Relaxed structures from a DFT study of Al(CH3)F2 adsorbed on Al-terminated γ-TiAl(110)

They can include metastable forms and reference structures, such as a clean host or a free molecule. Learned potentials proposed many of the starting structures, and made any amorphous part.

A slab (Al49CF2H3Ti36), relaxed in rev-vdW-DF2 with the first 48 atoms held:
91
Lattice="12.1905 0 0 -4.0635 11.2331 0 0 0 25" pbc="T T F"
Al 0 1.404 6
Al 4.064 1.404 6
Al 8.127 1.404 6
Al 0 4.212 6
Al 4.064 4.212 6
Al 8.127 4.212 6
Al 0 7.021 6
Al 4.064 7.021 6
Al 8.127 7.021 6
Al 0 9.829 6
Al 4.064 9.829 6
Al 8.127 9.829 6
Ti 2.032 0 7.404
Ti 6.095 0 7.404
Ti 10.159 0 7.404
Ti 2.032 2.808 7.404
Ti 6.095 2.808 7.404
Ti 10.159 2.808 7.404
Ti -2.032 5.617 7.404
Ti 2.032 5.617 7.404
Ti 6.095 5.617 7.404
Ti -2.032 8.425 7.404
Ti 2.032 8.425 7.404
Ti 6.095 8.425 7.404
Al 0 1.404 8.808
Al 4.064 1.404 8.808
Al 8.127 1.404 8.808
Al 0 4.212 8.808
Al 4.064 4.212 8.808
Al 8.127 4.212 8.808
Al 0 7.021 8.808
Al 4.064 7.021 8.808
Al 8.127 7.021 8.808
Al 0 9.829 8.808
Al 4.064 9.829 8.808
Al 8.127 9.829 8.808
Ti 2.032 0 10.212
Ti 6.095 0 10.212
Ti 10.159 0 10.212
Ti 2.032 2.808 10.212
Ti 6.095 2.808 10.212
Ti 10.159 2.808 10.212
Ti -2.032 5.617 10.212
Ti 2.032 5.617 10.212
Ti 6.095 5.617 10.212
Ti -2.032 8.425 10.212
Ti 2.032 8.425 10.212
Ti 6.095 8.425 10.212
Al 0 1.415 11.645
Al 4.065 1.405 11.629
Al 8.125 1.403 11.629
Al 4.074 4.221 11.648
Al 8.118 4.22 11.647
Al -0.001 7.009 11.633
Al 4.065 7.019 11.633
Al 8.127 7.019 11.632
Al -0.003 9.828 11.629
Al 4.061 9.826 11.632
Al 8.132 9.835 11.632
Al -0.001 4.199 11.65
Ti 2.031 0.007 13.04
Ti 10.163 0 13.042
Ti 6.098 2.813 13.031
Ti -2.017 8.422 13.038
Ti 2.009 8.417 13.039
Ti 6.103 8.436 13.027
Ti 2.028 11.227 13.028
Ti 2.086 2.815 13.088
Ti 10.101 2.812 13.088
Ti 2.029 5.599 13.06
Ti 6.097 5.633 13.103
Ti 10.161 5.598 13.059
Al 4.041 7.047 14.327
Al 8.155 7.045 14.329
Al 0 1.413 14.362
Al 4.078 1.379 14.356
Al 8.111 1.372 14.358
Al -0.002 4.195 14.386
Al -0.004 7.008 14.37
Al -0.001 9.826 14.356
Al 4.053 9.819 14.351
Al 8.138 9.833 14.359
Al 4.041 4.193 14.524
Al 8.15 4.19 14.525
Al 6.097 5.476 15.959
F 4.673 4.326 16.289
F 7.521 4.327 16.291
C 6.093 6.723 17.473
H 5.19 7.354 17.488
H 6.96 7.403 17.456
H 6.125 6.164 18.422

A slab (Al49CF2H3Ti36), relaxed in rev-vdW-DF2 with the first 48 atoms held:
91
Lattice="12.1905 0 0 -4.0635 11.2331 0 0 0 25" pbc="T T F"
Al 0 1.404 6
Al 4.064 1.404 6
Al 8.127 1.404 6
Al 0 4.212 6
Al 4.064 4.212 6
Al 8.127 4.212 6
Al 0 7.021 6
Al 4.064 7.021 6
Al 8.127 7.021 6
Al 0 9.829 6
Al 4.064 9.829 6
Al 8.127 9.829 6
Ti 2.032 0 7.404
Ti 6.095 0 7.404
Ti 10.159 0 7.404
Ti 2.032 2.808 7.404
Ti 6.095 2.808 7.404
Ti 10.159 2.808 7.404
Ti -2.032 5.617 7.404
Ti 2.032 5.617 7.404
Ti 6.095 5.617 7.404
Ti -2.032 8.425 7.404
Ti 2.032 8.425 7.404
Ti 6.095 8.425 7.404
Al 0 1.404 8.808
Al 4.064 1.404 8.808
Al 8.127 1.404 8.808
Al 0 4.212 8.808
Al 4.064 4.212 8.808
Al 8.127 4.212 8.808
Al 0 7.021 8.808
Al 4.064 7.021 8.808
Al 8.127 7.021 8.808
Al 0 9.829 8.808
Al 4.064 9.829 8.808
Al 8.127 9.829 8.808
Ti 2.032 0 10.212
Ti 6.095 0 10.212
Ti 10.159 0 10.212
Ti 2.032 2.808 10.212
Ti 6.095 2.808 10.212
Ti 10.159 2.808 10.212
Ti -2.032 5.617 10.212
Ti 2.032 5.617 10.212
Ti 6.095 5.617 10.212
Ti -2.032 8.425 10.212
Ti 2.032 8.425 10.212
Ti 6.095 8.425 10.212
Al -0.002 1.403 11.629
Al 4.063 1.393 11.645
Al 8.129 1.405 11.629
Al 0.003 4.214 11.629
Al 4.059 4.207 11.632
Al 8.129 4.216 11.632
Al 0.001 7.032 11.633
Al 4.064 7.023 11.632
Al 8.125 7.022 11.632
Al 4.073 9.822 11.647
Al 8.116 9.82 11.648
Al 0.001 9.842 11.65
Ti 2.032 2.802 13.04
Ti 6.091 2.809 13.042
Ti 10.163 2.814 13.028
Ti -2.008 5.624 13.039
Ti 2.017 5.619 13.038
Ti 6.087 5.605 13.027
Ti 6.093 11.228 13.031
Ti -2.029 8.443 13.06
Ti 2.03 8.444 13.059
Ti 6.093 8.408 13.103
Ti -2.086 11.226 13.088
Ti 2.089 11.229 13.088
Al 4.036 6.997 14.329
Al 8.15 6.994 14.327
Al -0.014 1.429 14.356
Al 4.063 1.396 14.363
Al 8.143 1.436 14.357
Al 0.001 4.215 14.356
Al 4.052 4.209 14.359
Al 8.138 4.223 14.351
Al 0.004 7.034 14.37
Al 0.002 9.846 14.386
Al 8.15 9.848 14.524
Al 4.04 9.852 14.525
Al 6.094 8.565 15.959
F 4.671 9.716 16.29
F 7.518 9.713 16.289
H 6.957 6.639 17.456
H 5.187 6.688 17.49
C 6.091 7.319 17.473
H 6.124 7.879 18.422

A slab (Al49CF2H3Ti36), relaxed in rev-vdW-DF2 with the first 48 atoms held:
91
Lattice="12.1905 0 0 -4.0635 11.2331 0 0 0 25" pbc="T T F"
Al 0 1.404 6
Al 4.064 1.404 6
Al 8.127 1.404 6
Al 0 4.212 6
Al 4.064 4.212 6
Al 8.127 4.212 6
Al 0 7.021 6
Al 4.064 7.021 6
Al 8.127 7.021 6
Al 0 9.829 6
Al 4.064 9.829 6
Al 8.127 9.829 6
Ti 2.032 0 7.404
Ti 6.095 0 7.404
Ti 10.159 0 7.404
Ti 2.032 2.808 7.404
Ti 6.095 2.808 7.404
Ti 10.159 2.808 7.404
Ti -2.032 5.617 7.404
Ti 2.032 5.617 7.404
Ti 6.095 5.617 7.404
Ti -2.032 8.425 7.404
Ti 2.032 8.425 7.404
Ti 6.095 8.425 7.404
Al 0 1.404 8.808
Al 4.064 1.404 8.808
Al 8.127 1.404 8.808
Al 0 4.212 8.808
Al 4.064 4.212 8.808
Al 8.127 4.212 8.808
Al 0 7.021 8.808
Al 4.064 7.021 8.808
Al 8.127 7.021 8.808
Al 0 9.829 8.808
Al 4.064 9.829 8.808
Al 8.127 9.829 8.808
Ti 2.032 0 10.212
Ti 6.095 0 10.212
Ti 10.159 0 10.212
Ti 2.032 2.808 10.212
Ti 6.095 2.808 10.212
Ti 10.159 2.808 10.212
Ti -2.032 5.617 10.212
Ti 2.032 5.617 10.212
Ti 6.095 5.617 10.212
Ti -2.032 8.425 10.212
Ti 2.032 8.425 10.212
Ti 6.095 8.425 10.212
Al 0.005 1.406 11.637
Al 4.054 1.396 11.643
Al 8.135 1.404 11.639
Al 0.002 4.22 11.627
Al 4.061 4.205 11.635
Al 8.127 4.206 11.635
Al 0.002 7.031 11.636
Al 4.064 7.023 11.635
Al 8.124 7.014 11.626
Al -0.008 9.836 11.643
Al 4.071 9.829 11.639
Al 8.131 9.829 11.637
Ti 10.181 0.001 13.048
Ti 2.022 2.808 13.044
Ti -2.033 5.626 13.031
Ti 2.042 5.62 13.041
Ti 6.084 5.603 13.036
Ti -2.044 8.427 13.043
Ti 1.977 0 13.114
Ti 6.119 -0.001 13.066
Ti 6.093 2.795 13.06
Ti 10.183 2.816 13.055
Ti 2.036 8.436 13.061
Ti 6.115 8.417 13.054
Al -0.005 4.25 14.344
Al 8.114 6.983 14.343
Al 4.066 1.398 14.361
Al 8.159 1.406 14.377
Al 4.061 4.205 14.37
Al 8.132 4.207 14.356
Al 0.001 7.032 14.364
Al 4.071 7.02 14.363
Al 0.002 9.831 14.36
Al 4.097 9.829 14.378
Al -0.072 1.469 14.485
Al 8.05 9.765 14.484
Al -2.282 11.23 15.964
F 0.481 1.304 16.258
F -3.586 9.926 16.257
C -1.128 11.227 17.549
H 3.586 0.882 17.599
H -0.473 10.342 17.593
H -1.754 11.223 18.457

A slab (Al49CF2H3Ti36), relaxed in rev-vdW-DF2 with the first 48 atoms held:
91
Lattice="12.1905 0 0 -4.0635 11.2331 0 0 0 25" pbc="T T F"
Al 0 1.404 6
Al 4.064 1.404 6
Al 8.127 1.404 6
Al 0 4.212 6
Al 4.064 4.212 6
Al 8.127 4.212 6
Al 0 7.021 6
Al 4.064 7.021 6
Al 8.127 7.021 6
Al 0 9.829 6
Al 4.064 9.829 6
Al 8.127 9.829 6
Ti 2.032 0 7.404
Ti 6.095 0 7.404
Ti 10.159 0 7.404
Ti 2.032 2.808 7.404
Ti 6.095 2.808 7.404
Ti 10.159 2.808 7.404
Ti -2.032 5.617 7.404
Ti 2.032 5.617 7.404
Ti 6.095 5.617 7.404
Ti -2.032 8.425 7.404
Ti 2.032 8.425 7.404
Ti 6.095 8.425 7.404
Al 0 1.404 8.808
Al 4.064 1.404 8.808
Al 8.127 1.404 8.808
Al 0 4.212 8.808
Al 4.064 4.212 8.808
Al 8.127 4.212 8.808
Al 0 7.021 8.808
Al 4.064 7.021 8.808
Al 8.127 7.021 8.808
Al 0 9.829 8.808
Al 4.064 9.829 8.808
Al 8.127 9.829 8.808
Ti 2.032 0 10.212
Ti 6.095 0 10.212
Ti 10.159 0 10.212
Ti 2.032 2.808 10.212
Ti 6.095 2.808 10.212
Ti 10.159 2.808 10.212
Ti -2.032 5.617 10.212
Ti 2.032 5.617 10.212
Ti 6.095 5.617 10.212
Ti -2.032 8.425 10.212
Ti 2.032 8.425 10.212
Ti 6.095 8.425 10.212
Al -0.002 1.394 11.636
Al 4.067 1.411 11.626
Al 8.126 1.402 11.635
Al -0.002 4.204 11.627
Al 4.064 4.218 11.634
Al 8.13 4.22 11.635
Al -0.005 7.019 11.638
Al 4.056 7.02 11.639
Al 8.136 7.029 11.643
Al -0.003 9.829 11.637
Al 4.056 9.829 11.639
Al 8.135 9.822 11.644
Ti 2.033 2.798 13.031
Ti 6.107 2.822 13.036
Ti 10.148 2.805 13.041
Ti -2.022 5.617 13.044
Ti 2.01 8.424 13.047
Ti -2.019 11.231 13.043
Ti 6.077 0.008 13.054
Ti 2.008 5.608 13.055
Ti 6.097 5.63 13.059
Ti -1.976 8.425 13.115
Ti 6.071 8.425 13.066
Ti 6.09 11.222 13.061
Al 4.077 1.441 14.343
Al 0.005 4.174 14.344
Al -0.001 1.393 14.364
Al 8.119 1.405 14.362
Al 4.059 4.218 14.355
Al 8.13 4.22 14.369
Al 4.031 7.019 14.377
Al 8.126 7.027 14.36
Al 4.03 9.829 14.378
Al 8.125 9.827 14.36
Al 0.073 6.956 14.486
Al 0.078 9.893 14.484
Al -1.775 8.43 15.966
F -0.478 7.12 16.261
F -0.471 9.733 16.26
H 8.584 7.572 17.592
C -2.929 8.439 17.552
H 8.635 9.344 17.611
H -2.298 8.411 18.456

A slab (Al49CF2H3Ti36), relaxed in rev-vdW-DF2 with the first 48 atoms held:
91
Lattice="12.1905 0 0 -4.0635 11.2331 0 0 0 25" pbc="T T F"
Al 0 1.404 6
Al 4.064 1.404 6
Al 8.127 1.404 6
Al 0 4.212 6
Al 4.064 4.212 6
Al 8.127 4.212 6
Al 0 7.021 6
Al 4.064 7.021 6
Al 8.127 7.021 6
Al 0 9.829 6
Al 4.064 9.829 6
Al 8.127 9.829 6
Ti 2.032 0 7.404
Ti 6.095 0 7.404
Ti 10.159 0 7.404
Ti 2.032 2.808 7.404
Ti 6.095 2.808 7.404
Ti 10.159 2.808 7.404
Ti -2.032 5.617 7.404
Ti 2.032 5.617 7.404
Ti 6.095 5.617 7.404
Ti -2.032 8.425 7.404
Ti 2.032 8.425 7.404
Ti 6.095 8.425 7.404
Al 0 1.404 8.808
Al 4.064 1.404 8.808
Al 8.127 1.404 8.808
Al 0 4.212 8.808
Al 4.064 4.212 8.808
Al 8.127 4.212 8.808
Al 0 7.021 8.808
Al 4.064 7.021 8.808
Al 8.127 7.021 8.808
Al 0 9.829 8.808
Al 4.064 9.829 8.808
Al 8.127 9.829 8.808
Ti 2.032 0 10.212
Ti 6.095 0 10.212
Ti 10.159 0 10.212
Ti 2.032 2.808 10.212
Ti 6.095 2.808 10.212
Ti 10.159 2.808 10.212
Ti -2.032 5.617 10.212
Ti 2.032 5.617 10.212
Ti 6.095 5.617 10.212
Ti -2.032 8.425 10.212
Ti 2.032 8.425 10.212
Ti 6.095 8.425 10.212
Al 0.008 1.412 11.647
Al 4.062 1.407 11.631
Al 8.127 1.395 11.63
Al 0.006 4.2 11.649
Al 4.074 4.226 11.648
Al 8.119 4.213 11.62
Al -0.009 7.005 11.636
Al 4.064 7.031 11.62
Al 8.132 7.021 11.644
Al -0.015 9.828 11.629
Al 4.065 9.822 11.637
Al 8.135 9.831 11.64
Ti 2.04 0.015 13.046
Ti 6.09 2.808 13.007
Ti 1.97 8.424 13.032
Ti 2.02 11.223 13.025
Ti 2.099 2.823 13.104
Ti 10.131 2.796 13.053
Ti 2.043 5.598 13.068
Ti 10.145 5.596 13.054
Ti 6.093 5.667 13.07
Ti -2.039 8.413 13.063
Ti 6.147 8.418 13.081
Ti 6.1 11.218 13.055
Al 8.103 4.182 14.319
Al 3.955 7.094 14.283
Al 4.037 9.826 14.345
Al 0.007 1.413 14.364
Al 4.087 1.39 14.369
Al 8.103 1.389 14.359
Al -0.001 4.197 14.373
Al -0.02 6.998 14.378
Al -0.01 9.828 14.364
Al 8.158 9.839 14.379
Al 8.22 6.989 14.521
Al 4.147 4.22 14.557
Al 5.858 6.192 15.951
F 5.015 4.549 16.244
F 7.627 6.574 16.308
H 3.896 7.25 17.349
C 4.997 7.25 17.375
H 5.341 8.296 17.359
H 5.293 6.812 18.345
